Relaxed point defects in Mn2TeSi2O8 (Cm)

Each is one defect in a periodic cell, named by the atoms that it adds and removes. Nearby atoms may have rearranged, and its site needn't be the most stable one. Unless it was free, the lattice is the bulk crystal's, which may come from another functional.

One O vacancy (Mn12O47Si12Te6), relaxed in r2SCAN+U:
77
Lattice="-6.966 0 7.6575 5.2941 9.0703 0.0675 4.319 22.6758 -7.6913" pbc="T T T"
O 7.889 28.584 -6.497
Te 4.377 22.978 -5.765
Te 7.027 27.21 -5.567
O 3.082 24.956 -3.466
O 3.073 15.842 -3.43
O 3.041 20.397 -3.422
O 5.714 20.364 -3.397
O 5.731 25.025 -3.422
O 5.696 29.494 -3.395
O 1.655 13.627 -3.294
O 1.704 22.696 -3.272
O 4.321 27.252 -3.285
O 4.343 18.131 -3.228
Si 1.698 12.075 -2.794
Si 1.714 15.178 -2.796
Si 4.362 19.695 -2.752
Si 1.726 21.135 -2.796
Si 1.76 24.252 -2.805
Si 4.379 25.701 -2.779
Si 4.355 28.799 -2.758
Si 4.371 16.576 -2.736
O 1.68 6.253 -1.157
O 1.661 11.937 -1.205
O 1.678 15.335 -1.21
O 4.33 16.412 -1.152
O -0.967 19.85 -1.238
O 4.329 19.867 -1.164
O 1.69 20.996 -1.205
O 1.769 24.449 -1.221
O 4.358 25.554 -1.192
O 4.326 10.773 -1.149
Mn 2.696 10.673 0.139
Mn 0.087 12.064 0.119
Mn 0.116 15.22 0.117
Mn 0.116 21.144 0.087
Mn 0.216 24.271 0.061
Mn 0.151 2.749 0.246
Mn 0.107 6.081 0.156
Mn 2.743 7.535 0.19
Mn 2.76 16.58 0.162
Mn 2.752 19.75 0.161
Mn 2.807 25.738 0.151
Mn 2.776 28.93 0.203
O -1.685 21.566 0.935
O -1.745 12.305 1.128
O -1.705 15.054 1.149
O 1.075 4.441 1.178
O -1.717 5.931 1.174
O 0.898 7.703 1.189
O -1.612 9.096 1.166
O 3.604 9.131 1.203
O 0.881 10.48 1.196
O 3.582 12.248 1.189
O 1.06 13.634 1.196
O 0.924 16.829 1.154
O -1.58 18.239 1.176
O 0.933 19.592 1.209
O 1.043 22.771 1.171
O 0.961 25.828 1.186
Te 0.022 9.085 2.106
Te 2.695 13.608 2.133
Te -2.611 13.685 2.052
Te 0.059 18.196 2.106
O -3.911 6.712 4.248
O -3.9 11.407 4.248
O -3.895 2.298 4.251
O -1.269 6.872 4.269
O -1.252 11.252 4.289
O -1.255 15.873 4.287
O -2.731 9.067 4.413
O -0.037 13.558 4.561
Si -2.634 7.512 4.912
Si -2.628 10.616 4.921
Si 0.039 11.989 4.981
Si 0.035 15.134 4.988
O -5.282 2.671 6.505
O -2.664 7.377 6.497
